Relaxed surfaces of SiTe4Cu4 (P2221)

Miller indices refer to the conventional cell with roughly a = 12.1 Å, b = 6.0 Å, c = 6.0 Å. A slab's termination, or an adsorbate's site, needn't be the most stable one. Unless it was free, the lattice is the bulk crystal's, which may come from another functional.

A (111) slab (24 Cu, 6 Si and 24 Te atoms), relaxed in r2SCAN with the first 20 atoms held:
54
Lattice="8.4648 0 0 -3.9662 12.4085 0 0 0 26.1632" pbc="T T F"
Te -0.406 8.812 11.102
Te 3.84 8.816 11.09
Cu 3.7 4.035 11.612
Cu -0.532 4.379 11.736
Te 1.675 5.653 11.979
Cu 1.451 0.121 12.441
Te 5.725 5.514 12.366
Cu 5.683 0.465 12.566
Te -0.48 1.95 12.918
Te 3.381 1.831 13.246
Cu 5.683 2.898 13.446
Si -0.532 9.411 13.558
Cu 1.451 3.789 13.769
Te 1.795 10.633 13.917
Te -2.86 10.579 14.064
Cu -0.532 11.682 14.38
Si 1.451 6.059 14.591
Cu 7.666 0.164 14.703
Te -0.659 7.378 15.061
Te 3.56 7.374 15.073
Te 3.949 10.136 7.035
Te 1.769 6.7 8.084
Te 6.059 6.769 8.349
Te -0.488 3.026 8.745
Te 4 2.999 8.733
Cu 3.869 5.564 8.821
Cu 1.778 4.299 8.918
Cu -0.273 5.6 9.094
Si 4.154 10.615 9.324
Cu 1.743 1.924 9.496
Cu 8.098 0.55 9.688
Cu 5.955 4.49 9.898
Te -2.035 11.881 10.006
Te 1.775 12.086 10.002
Si 5.921 7.525 10.736
Cu 4.001 1.586 10.806
Cu 6.467 2.177 10.77
Cu -0.68 2.657 15.437
Cu 5.572 1.542 15.942
Te 5.657 4.216 15.91
Cu 3.364 2.822 16.038
Cu 1.346 1.244 16.18
Cu 1.599 11.395 16.34
Te 1.19 4.177 16.377
Cu -2.221 11.122 16.473
Cu -0.419 9.014 16.973
Te 3.529 0.425 17.245
Te 7.634 0.673 17.322
Cu 3.824 10.553 17.286
Si 3.606 8.008 17.529
Si 4.339 3.778 18.113
Te -2.646 9.246 18.231
Te 1.657 9.503 18.304
Te 3.597 6.005 19.087
